Relaxed structures: amorphous SiO2/HfO2 with an oxide layer of 75% Ba and 25% Nd

Each slab has the added oxide between SiO2 below and HfO2 above. Learned potentials melted, quenched and relaxed it. DFT then relaxed only its middle, for up to 12 steps.

A slab (Ba6Hf24Nd2O105Si24), relaxed in r2SCAN:
161
Lattice="10.5 0 0 0 10.5 0 0 0 30" pbc="T T F"
O 2.996 5.014 5.309
O 5.246 6.572 5.65
O 5.366 3.873 5.71
Si 4.455 5.193 6.012
O 7.318 8.254 6.245
O 0.257 4.085 6.274
O 7.016 1.911 6.449
Si 1.819 4.564 6.377
O 10.146 8.079 6.599
Si 5.887 7.631 6.735
O 3.101 0.407 6.83
O 2.465 3.141 6.898
Si 5.922 2.995 6.97
O 1.563 6.036 7.04
O 4.772 8.794 6.987
Si 8.675 8.676 7.082
O 8.685 10.321 7.131
O 2.119 8.527 7.416
Si 8.118 1.306 7.483
Si 0.922 7.451 7.479
Si 3.167 1.871 7.578
O 9.255 2.443 7.594
Si 3.418 9.474 7.563
O 4.739 2.2 7.726
Si 10.026 3.853 7.727
O 4.248 5.209 7.67
O 6.521 4.073 8.061
O 9.201 5.213 8.127
O 6.17 6.789 8.108
O 8.483 7.932 8.508
Si 5.619 5.339 8.58
O 7.323 1.287 8.897
O 0.644 3.569 8.881
O 2.486 1.594 9.034
Si 9.276 6.598 9.026
O 0.328 7.123 8.973
O 3.622 9.763 9.166
Si 2.784 0.381 10.089
O 5.202 5.508 10.069
Si 7.664 0.725 10.424
O 1.302 10.17 10.418
O 9.244 0.368 10.48
Si 0.525 3.516 10.525
O 8.903 6.404 10.57
O 9.408 3.808 10.835
Ba 2.378 7.594 10.973
O 6.784 9.923 10.957
O 0.726 2.06 11.169
O 1.663 4.509 11.172
Si 0.165 0.501 11.301
O 3.58 0.614 11.4
O 7.371 2.06 11.356
Si 5.638 5.633 11.618
Si 8.077 3.49 11.732
O 6.963 4.69 11.748
O 5.865 7.279 11.864
Si 9.326 7.069 12.023
O 0.269 7.667 12.092
Si 6.751 8.713 12.121
O 4.333 4.936 12.242
O 8.249 8.225 12.326
Si 2.692 4.69 12.569
O 0.08 0.259 12.851
O 2.329 6.138 13.11
O 9.12 5.963 13.228
O 8.579 3.349 13.272
Ba 4.701 1.483 13.405
O 2.585 3.342 13.401
O 6.278 9.457 13.479
Si 9.139 4.625 14.151
Nd 0.86 1.945 14.263
O 0.118 4.263 14.662
O 2.651 0.671 14.811
O 5.189 3.619 14.803
Ba 0.961 7.324 14.823
Si 6.531 9.501 15.155
O 8.345 4.74 15.535
O 8.107 9.594 15.6
O 5.754 0.289 15.689
O 5.906 8.066 15.665
O 3.124 8.855 16.035
O 0.684 9.957 16.044
Hf 3.891 4.118 16.058
Si 2.305 10.268 16.101
O 9.736 1.964 16.202
O 2.933 5.969 16.223
O 1.987 3.261 16.271
Ba 6.958 2.619 16.4
Hf 10.124 3.889 16.814
Hf 4.315 7.405 16.809
Ba 7.788 6.779 17.027
Hf 9.412 10.407 17.019
O 0.108 5.955 17.061
O 5.28 5.44 17.232
O 2.608 0.559 17.486
O 4.41 2.723 17.459
O 9.285 8.673 17.98
O 7.773 0.746 18.127
Hf 1.753 5.657 18.148
Hf 2.453 2.514 18.175
O 8.593 4.125 18.164
O 2.938 7.396 18.316
Ba 5.091 0.189 18.431
O 0.799 3.744 18.449
O 5.46 8.004 18.443
O 3.216 4.419 18.817
O 10.277 0.675 18.936
Hf 5.154 4.898 19.199
O 6.856 6.062 19.7
O 6.28 3.416 19.775
O 1.317 6.389 19.948
Nd 9.962 7.713 19.884
Hf 8.366 0.58 20.005
O 2.443 1.662 19.976
Hf 8.163 4.216 20.105
O 1.513 9.179 20.19
O 7.002 9.551 20.212
Hf 2.841 7.707 20.271
Hf 6.032 7.875 20.379
Hf 0.99 0.498 20.515
O 9.04 2.404 20.725
O 4.362 6.232 20.652
O 4.314 9.082 20.723
O 9.242 5.756 20.785
O 9.58 9.723 20.867
O 2.688 0.68 22.4
O 7.939 0.68 22.389
O 2.689 4.158 22.398
O 7.939 4.157 22.39
O 2.701 7.668 22.395
O 7.952 7.668 22.385
O 5.216 0.67 22.594
O 10.469 0.67 22.595
O 5.218 4.164 22.594
O 10.469 4.164 22.596
O 5.228 7.668 22.582
O 10.479 7.667 22.586
Hf 4.1 2.417 22.886
Hf 9.352 2.416 22.879
Hf 4.113 5.916 22.876
Hf 9.365 5.915 22.872
Hf 4.112 9.418 22.878
Hf 9.365 9.417 22.87
Hf 1.442 0.668 23.986
Hf 6.695 0.669 23.978
Hf 1.444 4.163 23.985
Hf 6.695 4.163 23.978
Hf 1.45 7.666 23.979
Hf 6.702 7.666 23.97
O 2.747 5.916 24.349
O 7.997 5.915 24.341
O 7.997 9.42 24.339
O 0.295 2.416 24.408
O 2.738 2.419 24.367
O 5.547 2.418 24.407
O 7.989 2.418 24.358
O 0.305 5.92 24.403
O 5.557 5.921 24.399
O 0.305 9.414 24.402
O 2.746 9.419 24.35
O 5.558 9.415 24.4

A slab (Ba6Hf24Nd2O105Si24), relaxed in r2SCAN:
161
Lattice="10.5 0 0 0 10.5 0 0 0 30" pbc="T T F"
O 10.183 8.895 5.316
O 0.717 1.18 5.539
O 9.416 6.224 5.587
O 10.373 3.712 5.665
O 7.665 4.291 5.936
O 4.187 0.811 6.034
Si 0.645 10.102 6.011
O 5.076 3.48 6.079
Si 9.2 7.764 6.082
O 7.568 8.087 6.136
O 2.51 2.918 6.216
Si 9.216 4.729 6.241
O 2.205 9.547 6.167
Si 0.905 2.618 6.341
O 4.89 8.663 6.489
Si 3.995 2.358 6.608
O 5.842 6.102 6.646
Si 6.223 4.49 6.684
Si 3.746 9.859 6.707
Si 6.169 7.696 6.944
O 10.27 10.38 7.344
O 9.73 7.758 7.617
O 9.373 4.705 7.871
O 0.59 2.769 7.961
O 4.166 2.169 8.228
O 6.368 3.982 8.212
O 3.679 10.112 8.327
Si 9.988 9.17 8.358
O 6.127 0.39 8.509
O 6.428 7.874 8.568
Si 10.389 3.931 8.883
Si 4.596 0.791 8.99
O 0.977 9.071 8.978
O 8.571 9.499 9.035
O 1.228 4.68 9.555
Si 7.285 0.485 9.678
O 8.721 1.264 9.792
Si 6.176 3.603 9.791
Si 7.418 8.39 9.787
O 6.632 2.016 10.216
O 9.802 3.32 10.215
Si 1.276 8.334 10.398
O 4.11 1.086 10.519
O 7.513 4.154 10.508
O 4.782 3.655 10.613
O 0.666 6.867 10.611
O 8.09 7.28 10.608
O 6.831 9.721 10.611
Ba 1.102 1.221 10.715
Si 8.343 2.697 10.667
O 2.867 8.431 10.67
Si 1.444 5.465 11.017
O 0.444 9.265 11.434
O 2.933 6.027 11.519
Si 4.26 2.391 11.588
Si 3.3 7.569 12.022
O 8.531 2.254 12.177
O 2.771 2.672 12.152
O 0.731 4.704 12.23
O 4.767 7.911 12.565
O 5.308 2.016 12.735
Ba 8.894 6.498 12.833
Si 0.937 9.255 13.045
O 2.171 8.086 13.116
O 1.516 0.234 13.195
Si 8.316 2.937 13.659
Hf 1.463 3.3 13.731
O 7.662 4.375 13.711
O 5.668 10.176 13.914
Si 5.491 8.505 14.01
O 10.306 8.665 13.955
Si 5.79 1.301 14.158
O 9.858 2.928 14.225
O 6.904 7.774 14.225
O 7.346 1.802 14.398
O 2.564 4.545 14.606
O 4.414 8.207 15.161
O 4.791 1.773 15.331
O 1.631 2.196 15.365
Ba 2.888 10.38 15.522
Ba 2.474 6.714 15.818
Ba 6.787 5.545 15.921
O 9.536 6.334 15.879
Ba 8.837 8.821 15.965
Nd 9.883 1.934 16.469
Nd 3.316 3.186 16.59
O 0.808 0.002 16.895
O 4.489 5.101 16.889
O 8.245 0.476 16.981
O 8.883 4.053 17.083
O 0.917 4.758 17.116
Si 9.854 5.331 17.082
O 3.25 1.506 18.441
O 9.981 6.215 18.545
O 6.22 6.532 18.62
O 9.714 9.167 18.622
O 6.307 9.332 18.621
O 2.811 6.679 18.679
O 2.902 9.461 18.691
O 6.309 1.378 18.83
O 9.94 1.409 18.793
O 2.878 4.074 18.794
Hf 7.997 0.035 18.91
Hf 4.569 5.476 18.909
Hf 0.938 10.343 18.875
Hf 4.675 0.003 19.148
Hf 1.295 5.309 19.126
O 8.152 3.71 20.028
O 4.963 3.827 20.012
Hf 2.874 2.53 20.169
Hf 6.42 7.799 20.195
Hf 9.688 7.75 20.198
Hf 9.735 2.633 20.343
Hf 6.514 2.665 20.322
O 0.93 3.715 20.27
Hf 2.851 8.023 20.274
O 1.011 8.915 20.366
O 8.066 9.021 20.415
O 4.636 9.051 20.545
O 1.324 1.18 20.584
O 8.147 1.205 20.733
O 4.52 1.28 20.745
O 1.103 6.48 20.736
O 4.518 6.533 20.701
O 8.099 6.564 20.754
O 2.856 2.399 22.37
O 6.356 2.396 22.371
O 9.862 2.401 22.372
O 2.855 7.648 22.369
O 6.359 7.645 22.367
O 9.867 7.651 22.37
O 2.853 5.121 22.567
O 6.355 5.119 22.564
O 9.856 5.121 22.564
O 2.857 10.371 22.57
O 6.356 10.369 22.564
O 9.858 10.371 22.569
Hf 4.604 6.233 22.849
Hf 1.107 0.987 22.857
Hf 4.606 0.985 22.855
Hf 8.106 0.983 22.856
Hf 1.105 6.238 22.853
Hf 8.105 6.234 22.851
Hf 2.852 3.648 23.956
Hf 6.353 3.647 23.955
Hf 9.856 3.65 23.956
Hf 2.857 8.897 23.956
Hf 6.356 8.895 23.953
Hf 9.859 8.899 23.958
O 1.106 2.357 24.329
O 4.604 2.352 24.329
O 8.102 2.352 24.327
O 1.106 7.605 24.329
O 4.607 7.6 24.322
O 8.107 7.602 24.323
O 1.102 4.799 24.382
O 4.604 4.793 24.377
O 8.104 4.794 24.378
O 1.108 10.047 24.386
O 4.608 10.042 24.381
O 8.104 10.043 24.381

A slab (Ba6Hf24Nd2O105Si24), relaxed in r2SCAN:
161
Lattice="10.5 0 0 0 10.5 0 0 0 30" pbc="T T F"
O 1.71 0.561 5.402
O 2.025 3.406 5.53
O 8.828 3.955 5.841
O 2.77 6.049 5.792
O 9.518 6.581 5.782
O 4.935 7.755 5.905
O 2.35 8.626 5.91
O 10.242 9.147 5.876
Si 1.447 2 6.123
O 10.325 1.927 6.246
Si 1.227 9.735 6.245
O 7.623 1.511 6.351
Si 3.375 7.465 6.36
Si 2.111 4.739 6.506
O 7.717 8.217 6.456
Si 8.882 2.516 6.618
Si 9.522 5.212 6.624
Si 9.323 7.994 6.564
Si 6.15 8.318 6.876
O 0.576 4.932 7.004
O 5.924 9.937 6.969
Si 6.875 0.625 7.517
O 2.175 1.933 7.58
O 3.033 4.495 7.801
O 1.116 10.161 7.835
O 8.635 5.38 7.992
O 3.365 7.484 7.986
O 9.944 7.774 8.07
O 8.842 2.826 8.215
O 5.944 7.46 8.256
O 8.086 10.448 8.362
O 5.98 1.523 8.509
Si 1.67 0.915 8.733
Si 8.258 4.146 8.967
Si 4.543 7.228 9.075
O 6.67 3.954 9.19
Si 3.537 4.475 9.291
O 4.252 3.06 9.427
Si 10.264 8.493 9.473
Si 5.783 2.673 9.597
O 4.542 5.723 9.605
O 2.685 10.46 9.664
O 10.128 10.129 9.794
O 1.071 1.947 9.878
O 1.267 8.078 9.898
Si 8.478 9.973 9.937
O 4.061 8.315 10.196
O 8.764 8.298 10.197
O 8.869 4.446 10.426
O 2.412 4.5 10.413
Si 2.553 8.985 10.352
O 6.085 2.251 11.099
O 7.672 10.469 11.202
Si 0.832 2.13 11.496
O 9.777 2.494 11.808
Si 2.922 4.132 11.937
Si 8.972 3.966 11.992
O 2.41 9.07 11.961
O 1.195 0.752 12.193
O 4.151 3.136 12.204
O 1.599 3.288 12.377
Ba 5.176 9.996 12.358
O 3.31 5.591 12.5
Si 5.843 3.127 12.577
O 7.625 3.306 12.621
O 5.538 7.371 12.626
O 9.536 5.097 12.933
Si 1.311 9.834 12.956
Ba 8.354 7.415 13.141
O 5.749 4.736 13.157
Si 4.759 6.068 13.152
O 10.321 9.254 13.238
Nd 8.278 1.057 13.326
O 5.946 1.892 13.671
O 2.079 9.894 14.354
O 6.924 9.734 14.451
O 9.981 1.392 14.712
O 4.199 6.437 14.676
O 3.395 3.859 15.323
Ba 0.817 3.404 15.652
Nd 10.493 9.907 15.697
Si 3.762 5.335 15.822
O 8.765 8.179 15.948
Ba 3.587 8.765 16.048
Ba 5.472 2.598 16.054
Hf 7.245 9.396 16.418
O 2.524 5.975 16.628
O 8.478 0.386 16.694
O 5.183 5.323 16.671
O 1.853 10.284 17.031
O 5.446 10.453 17.067
Ba 8.866 6.096 17.842
O 6.613 7.844 18.04
O 0.314 2.035 18.136
O 0.53 4.715 18.067
O 6.814 2.167 18.406
O 8.826 3.37 18.416
O 0.528 7.445 18.388
O 3.623 7.521 18.418
Hf 8.83 1.275 18.488
Hf 5.274 6.191 18.486
O 3.582 1.735 18.572
Hf 1.67 0.717 18.713
Hf 1.942 5.951 18.684
Hf 5.472 0.81 18.92
O 3.863 4.834 18.991
O 10.224 10.221 19.018
O 6.721 5.133 19.163
O 7.413 10.286 19.16
Hf 0.018 3.542 19.831
Hf 7.446 3.528 20.013
Hf 0.221 8.548 19.974
Hf 6.969 8.569 19.998
O 2.045 9.736 20.038
Hf 3.409 3.213 20.09
O 1.775 4.54 20.232
Hf 3.577 8.489 20.152
O 5.13 9.774 20.157
O 8.814 7.767 20.277
O 8.902 1.943 20.489
O 1.768 2.014 20.471
O 5.319 2.294 20.504
O 9.04 4.686 20.497
O 1.917 7.208 20.526
O 5.356 7.209 20.465
O 0.098 3.192 22.159
O 3.604 3.188 22.165
O 7.104 3.195 22.171
O 0.103 8.438 22.155
O 3.612 8.436 22.16
O 7.119 8.443 22.164
O 0.105 0.664 22.349
O 3.611 0.661 22.352
O 7.109 0.665 22.36
O 0.108 5.91 22.357
O 3.609 5.909 22.361
O 7.108 5.916 22.367
Hf 1.857 1.776 22.638
Hf 8.857 1.783 22.645
Hf 1.858 7.022 22.642
Hf 5.359 7.027 22.65
Hf 8.861 7.031 22.646
Hf 5.359 1.78 22.651
Hf 0.104 4.439 23.749
Hf 0.109 9.692 23.739
Hf 3.61 9.69 23.743
Hf 7.114 9.693 23.749
Hf 3.605 4.438 23.753
Hf 7.106 4.445 23.757
O 1.849 3.142 24.114
O 5.352 3.145 24.127
O 8.857 3.15 24.122
O 1.858 8.395 24.109
O 5.364 8.396 24.119
O 8.869 8.399 24.121
O 1.86 0.336 24.164
O 5.359 0.336 24.173
O 8.862 0.343 24.171
O 1.856 5.586 24.177
O 5.353 5.588 24.181
O 8.858 5.593 24.178

A slab (Ba6Hf24Nd2O105Si24), relaxed in r2SCAN:
161
Lattice="10.5 0 0 0 10.5 0 0 0 30" pbc="T T F"
O 8.546 9.016 5.375
O 9.991 1.163 5.572
O 8.214 6.169 5.605
O 1.482 3.083 6
O 9.409 3.753 6.018
Si 7.879 7.685 6.139
Si 9.007 10.452 6.127
O 6.736 4.058 6.201
O 7.59 0.715 6.343
O 2.165 5.665 6.284
O 6.249 7.796 6.294
Si 10.462 2.546 6.361
Si 8.198 4.75 6.448
O 4.088 3.887 6.621
O 3.49 7.952 6.587
Si 2.477 4.132 6.769
O 5.176 10.099 6.81
Si 4.969 8.501 7.032
Si 5.566 3.624 7.249
Si 2.273 7.023 7.182
O 0.841 7.789 7.231
Si 6.334 0.602 7.362
O 9.816 9.944 7.452
O 5.664 2.043 7.562
O 8.616 7.689 7.576
O 10.492 2.224 7.944
Si 10.016 8.405 7.953
O 8.33 4.993 8.065
O 2.137 4.033 8.353
O 5.89 4.426 8.648
O 4.992 8.235 8.621
O 6.987 0.029 8.727
O 2.608 6.528 8.707
Si 7.31 4.896 9.329
Si 0.203 1.781 9.457
Si 2.483 5.15 9.552
O 10.129 8.46 9.561
O 9.549 0.678 9.715
O 1.624 1.049 9.682
Si 4.428 8.665 10.085
O 6.551 6.083 10.192
O 3.013 9.426 10.232
O 3.968 4.902 10.264
Si 6.933 10.366 10.327
O 8.153 4.11 10.485
Si 9.752 9.79 10.466
O 10.452 2.869 10.624
O 1.447 5.249 10.726
O 5.61 9.543 10.776
O 6.746 1.352 10.874
Si 5.091 5.891 10.93
Si 2.061 0.085 10.959
O 4.385 7.358 11.039
O 8.219 9.543 10.971
O 0.577 9.853 11.416
Si 9.245 3.486 11.575
O 2.691 0.918 12.118
Ba 10.401 6.856 12.087
Si 6.976 1.74 12.438
O 8.524 2.298 12.453
Ba 2.298 3.398 12.494
O 5.284 5.472 12.472
O 5.974 2.986 12.685
O 9.928 4.427 12.659
O 7.856 7.087 12.923
O 6.768 0.529 13.431
Ba 5.565 8.696 13.506
Si 5.688 4.307 13.559
O 7.075 4.805 14.29
Si 7.807 6.28 14.263
O 1.13 7.731 14.267
O 3.319 9.494 14.412
O 4.443 4.056 14.499
O 1.697 3.605 14.951
O 9.256 6.141 14.995
Si 2.514 8.287 15.052
O 3.462 7.021 15.345
O 6.907 7.114 15.402
Ba 8.117 0.95 15.694
Ba 3.799 1.19 15.696
Nd 10.178 4.016 15.732
O 8.89 8.813 15.786
Hf 10.485 7.531 15.946
Nd 3.045 4.892 16.141
O 6.045 2.09 16.31
Si 7.453 8.35 16.348
O 6.343 9.486 16.309
O 1.575 8.864 16.367
O 0.906 5.866 16.537
O 10.369 2.004 16.742
Ba 5.99 5.704 17.559
O 4.39 3.691 17.822
O 7.564 7.87 17.909
O 2.183 0.583 18.124
O 9.801 4.491 18.061
O 4.765 0.472 18.154
O 7.34 3.76 18.194
O 10.195 7.706 18.18
O 4.864 7.864 18.195
O 7.385 0.615 18.283
Hf 5.972 2.293 18.256
O 1.851 3.95 18.254
Hf 1.227 9.241 18.408
Hf 0.781 2.093 18.479
O 2.212 7.37 18.463
Hf 5.991 9.438 18.586
Hf 0.797 5.794 18.714
O 10.232 10.489 18.919
Hf 3.441 3.972 19.709
Hf 8.596 4.093 19.689
O 4.548 5.66 19.736
Hf 3.525 0.599 19.816
Hf 8.595 0.717 19.844
O 9.813 2.404 19.791
Hf 8.597 7.402 19.754
Hf 3.701 7.464 19.797
O 4.64 2.303 19.971
O 7.368 5.904 20.067
O 9.884 5.909 20.142
O 2.089 2.203 20.229
O 2.121 9.335 20.196
O 7.585 9.26 20.176
O 4.732 9.389 20.19
O 7.35 2.321 20.287
O 2.077 5.628 20.293
O 3.279 0.536 21.896
O 8.531 0.538 21.905
O 3.277 4.04 21.898
O 8.527 4.041 21.905
O 3.279 7.538 21.896
O 8.53 7.537 21.904
O 0.751 0.543 22.096
O 6.003 0.545 22.096
O 0.749 4.042 22.093
O 6.002 4.044 22.096
O 0.752 7.542 22.095
O 6.003 7.544 22.098
Hf 1.865 2.294 22.381
Hf 7.117 2.294 22.388
Hf 1.866 5.792 22.381
Hf 7.118 5.793 22.39
Hf 1.867 9.292 22.381
Hf 7.119 9.294 22.389
Hf 4.53 0.542 23.481
Hf 9.783 0.542 23.488
Hf 4.53 4.042 23.482
Hf 9.783 4.042 23.487
Hf 4.53 7.542 23.483
Hf 9.782 7.542 23.487
O 0.428 2.293 23.909
O 3.235 2.291 23.851
O 5.676 2.293 23.909
O 8.487 2.294 23.861
O 0.43 5.791 23.907
O 3.237 5.794 23.853
O 5.677 5.792 23.91
O 8.488 5.794 23.863
O 0.429 9.293 23.908
O 3.237 9.29 23.854
O 5.677 9.295 23.909
O 8.489 9.29 23.862

A slab (Ba6Hf24Nd2O105Si24), relaxed in r2SCAN:
161
Lattice="10.5 0 0 0 10.5 0 0 0 30" pbc="T T F"
O 1.194 2.421 5.321
O 9.444 0.815 5.681
O 3.773 2.955 5.746
O 1.853 4.984 5.704
O 1.628 7.661 5.799
Si 2.246 3.444 6.039
O 3.962 6.274 6.025
O 5.391 8.342 5.955
O 7.312 9.922 5.98
O 5.031 0.62 6.095
Si 0.433 1.247 6.143
O 1.341 10.381 6.1
O 9.752 8.802 6.27
Si 2.404 6.354 6.394
O 6.418 5.698 6.526
Si 0.856 8.887 6.537
Si 8.786 10.09 6.532
Si 5.823 9.786 6.569
Si 4.861 2.137 6.653
O 6.269 3.005 6.665
Si 5.295 6.881 6.669
Si 6.443 4.4 7.518
O 0.125 1.775 7.646
O 2.088 3.343 7.638
O 2.34 6.485 8.023
O 1.108 8.76 8.135
O 8.699 10.322 8.148
O 4.353 1.982 8.205
O 5.719 9.681 8.197
O 5.27 7.155 8.271
O 5.158 4.375 8.514
O 7.704 4.504 8.549
Si 0.986 2.712 8.626
Si 1.553 7.498 9.037
Si 5.941 8.342 9.126
O 0.121 3.906 9.274
Si 4.748 3.011 9.365
O 7.556 8.264 9.37
O 0.354 6.608 9.624
Si 8.409 9.638 9.559
O 1.716 1.932 9.845
Si 7.745 4.356 10.194
O 2.412 8.194 10.22
O 5.733 2.084 10.301
Si 0.014 5.164 10.343
O 7.54 0.19 10.402
O 9.787 9.413 10.389
O 3.836 3.715 10.488
O 5.201 8.44 10.542
O 8.14 2.82 10.608
O 8.907 5.324 10.695
Si 7.12 1.621 10.979
O 6.335 4.691 10.978
O 2.764 0.157 11.392
Si 1.814 1.497 11.387
O 4.146 6.128 11.41
Si 4.766 4.649 11.468
Si 2.477 9.076 11.562
O 0.805 5.005 11.691
Si 10.249 9.951 11.838
O 0.328 0.965 11.853
Si 4.821 7.544 11.853
O 0.993 8.971 12.313
O 2.286 2.555 12.503
O 3.567 8.401 12.547
O 7.13 1.354 12.599
O 6.04 7.28 12.79
O 4.614 3.933 12.935
O 9.044 9.848 12.881
Si 7.997 0.369 13.636
Si 3.218 3.35 13.633
Ba 0.489 6.484 13.577
O 2.424 4.576 14.346
O 6.974 9.933 14.45
O 8.794 1.311 14.67
O 3.55 2.246 14.756
O 8.788 6.806 14.828
Nd 6.678 7.661 14.869
Ba 6.061 2.2 15.258
Ba 0.76 2.269 15.272
O 4.541 7.23 15.776
Ba 3.333 9.429 16.143
Nd 3.191 5.621 16.423
Ba 8.875 9.841 16.614
Ba 8.77 5.309 16.717
O 1.707 7.374 16.734
O 1.087 0.332 16.809
O 6.358 4.121 16.864
O 0.802 4.17 16.925
O 6.66 0.589 17.124
O 7.284 7.676 17.291
O 4.88 5.813 18.637
O 2.526 9.301 18.583
O 10.181 2.112 18.676
O 2.216 2.307 18.685
O 4.844 2.268 18.703
O 2.318 5.604 18.664
Hf 1.3 7.505 18.679
O 10.39 9.141 18.721
Hf 1.204 0.498 18.771
Hf 6.033 4.01 18.771
O 10.261 5.981 18.766
Hf 0.993 3.953 18.862
Hf 6.294 7.365 18.924
O 5.314 9.243 18.868
Hf 6.218 0.718 18.974
O 7.451 5.421 19.258
O 7.32 2.587 19.48
O 8.02 0.178 19.753
O 7.88 7.739 20.157
Hf 9.05 2.061 20.266
Hf 3.555 2.283 20.312
Hf 3.616 5.721 20.322
Hf 9.059 5.943 20.33
O 2.572 7.513 20.332
Hf 3.775 9.253 20.272
O 2.578 0.477 20.421
Hf 9.249 9.205 20.37
O 2.409 4.002 20.563
O 9.97 3.993 20.587
O 5.004 4.047 20.726
O 5.077 0.536 20.792
O 10.367 0.477 20.777
O 5.07 7.434 20.784
O 10.37 7.497 20.84
O 3.888 2.249 22.437
O 9.138 2.251 22.436
O 3.887 5.752 22.436
O 9.137 5.752 22.434
O 3.887 9.25 22.434
O 9.137 9.253 22.434
O 1.166 2.243 22.632
O 6.416 2.245 22.632
O 1.166 5.742 22.631
O 6.416 5.743 22.634
O 1.165 9.243 22.631
O 6.415 9.243 22.631
Hf 0.052 0.494 22.92
Hf 5.302 0.493 22.919
Hf 0.053 3.993 22.919
Hf 5.303 3.995 22.921
Hf 0.053 7.494 22.918
Hf 5.303 7.494 22.92
Hf 2.638 2.243 24.021
Hf 7.889 2.244 24.021
Hf 2.638 5.743 24.021
Hf 7.889 5.744 24.02
Hf 2.639 9.242 24.019
Hf 7.889 9.243 24.02
O 1.494 0.492 24.446
O 3.934 0.495 24.392
O 6.744 0.493 24.444
O 9.184 0.498 24.393
O 1.493 3.992 24.446
O 3.933 3.998 24.392
O 6.743 3.993 24.448
O 9.184 3.999 24.39
O 1.493 7.492 24.444
O 3.934 7.498 24.393
O 6.744 7.493 24.445
O 9.184 7.499 24.39

A slab (Ba6Hf24Nd2O105Si24), relaxed in r2SCAN:
161
Lattice="10.5 0 0 0 10.5 0 0 0 29" pbc="T T F"
O 4.05 3.231 5.002
O 6.595 4.036 5.074
O 1.349 4.02 5.254
O 7.47 6.649 5.265
O 6.12 1.372 5.412
O 5.039 7.69 5.42
O 3.249 5.728 5.485
Si 5.555 2.891 5.587
O 6.96 9.418 5.622
Si 2.902 4.169 5.734
O 9.084 4.483 5.673
Si 7.578 5.099 5.839
Si 6.583 7.89 5.901
O 8.576 0.774 6.093
Si 0.034 3.964 6.239
Si 3.808 7.034 6.249
Si 7.029 0.372 6.348
O 2.605 8.134 6.359
O 0.008 2.388 6.627
O 0.534 10.145 6.591
Si 9.966 0.881 6.903
O 5.448 2.96 7.193
Si 1.488 8.949 7.244
O 2.979 3.756 7.326
O 0.316 5.029 7.43
O 6.995 5.216 7.374
O 6.71 7.757 7.526
O 4.504 6.445 7.623
O 0.514 7.755 7.8
O 6.599 0.377 7.972
Si 4.164 3.02 8.15
Si 6.077 6.374 8.092
O 2.411 9.719 8.33
O 9.461 0.794 8.433
Si 0.559 6.25 8.441
O 3.743 1.508 8.558
Si 2.608 0.574 9.197
O 9.632 6.164 9.245
O 1.271 1.537 9.389
O 4.487 3.874 9.444
O 5.33 9.185 9.498
Si 6.497 10.343 9.487
O 1.757 6.2 9.555
O 6.1 6.555 9.702
Si 10.246 1.066 9.814
O 7.798 9.623 10.208
O 6.029 1.068 10.409
Si 5.37 7.854 10.413
O 9.475 2.186 10.67
O 0.049 10.226 10.7
O 2.728 10.394 10.714
Si 9.298 5.934 10.789
O 8.418 4.595 11.078
O 3.985 7.534 11.085
Si 1.726 6.488 11.194
O 8.557 7.235 11.35
Ba 5.135 4.779 11.541
O 1.445 8.113 11.532
Si 1.372 9.743 11.497
O 0.21 5.837 11.597
Si 7.879 8.706 11.587
Si 8.685 3.114 11.792
O 6.284 8.224 11.751
Si 5.838 1.577 11.966
O 4.481 2.394 12.155
O 7.162 2.604 12.159
O 2.625 5.618 12.184
Ba 1.784 3.018 12.339
Nd 4.144 9.361 12.662
O 5.901 0.294 12.937
O 8.565 9.289 12.873
O 1.627 10.366 12.941
O 9.575 3.242 13.086
Ba 9.934 7.219 14.024
O 3.222 8.663 14.497
O 2.256 3.46 14.711
O 7.714 6.452 14.809
Ba 7.543 10.335 15.043
Ba 7.86 3.727 15.21
Ba 2.913 6.204 15.229
Nd 1.956 10.312 15.376
O 6.121 1.802 15.728
O 0.335 1.924 15.748
O 0.202 4.801 15.706
O 5.428 5.513 15.674
O 5.881 8.28 15.715
O 0.348 8.831 15.734
Si 1.066 3.392 15.758
Si 6.483 6.769 15.758
O 3.975 10.419 17.23
O 1.462 3.464 17.401
O 6.783 6.668 17.41
Hf 5.402 1.763 17.524
O 4.126 3.465 17.461
O 1.432 6.85 17.501
O 9.396 6.937 17.483
O 9.274 10.465 17.454
O 9.372 3.412 17.582
O 6.665 3.574 17.583
O 4.159 6.944 17.563
O 6.545 10.372 17.557
O 1.314 10.486 17.614
Hf 5.189 8.8 17.723
Hf 0.002 5.248 17.849
Hf 0.019 8.667 17.76
Hf 10.436 1.621 17.891
Hf 5.256 5.125 17.878
Hf 2.748 3.402 19.053
Hf 7.945 3.425 19.11
Hf 7.961 6.941 19.068
Hf 2.7 6.956 19.068
Hf 7.886 10.426 19.053
Hf 2.722 10.489 19.062
O 3.809 1.661 19.193
O 3.785 8.765 19.243
O 3.78 5.166 19.321
O 9.044 5.21 19.311
O 9.021 8.698 19.251
O 9.033 1.64 19.358
O 6.525 1.708 19.412
O 6.468 8.587 19.405
O 1.255 1.762 19.48
O 1.253 5.132 19.475
O 6.499 5.23 19.532
O 1.254 8.636 19.46
O 2.39 3.431 21.169
O 7.639 3.432 21.164
O 2.388 6.929 21.163
O 7.637 6.93 21.157
O 2.393 10.434 21.168
O 7.641 10.435 21.162
O 5.109 3.429 21.362
O 10.36 3.432 21.363
O 5.107 6.931 21.351
O 10.356 6.932 21.352
O 5.11 10.43 21.359
O 10.363 10.434 21.362
Hf 6.225 1.681 21.646
Hf 0.973 5.183 21.647
Hf 6.223 5.181 21.641
Hf 0.974 8.681 21.644
Hf 6.223 8.68 21.639
Hf 0.977 1.683 21.653
Hf 3.637 6.929 22.747
Hf 8.885 6.931 22.744
Hf 8.887 10.43 22.75
Hf 3.637 3.43 22.754
Hf 8.885 3.431 22.752
Hf 3.638 10.428 22.753
O 2.339 1.684 23.133
O 7.588 1.683 23.124
O 2.338 5.184 23.124
O 7.586 5.186 23.12
O 2.34 8.679 23.119
O 7.589 8.682 23.114
O 4.782 1.678 23.173
O 10.03 1.682 23.177
O 4.782 5.182 23.168
O 10.029 5.184 23.171
O 4.783 8.677 23.169
O 10.031 8.678 23.169
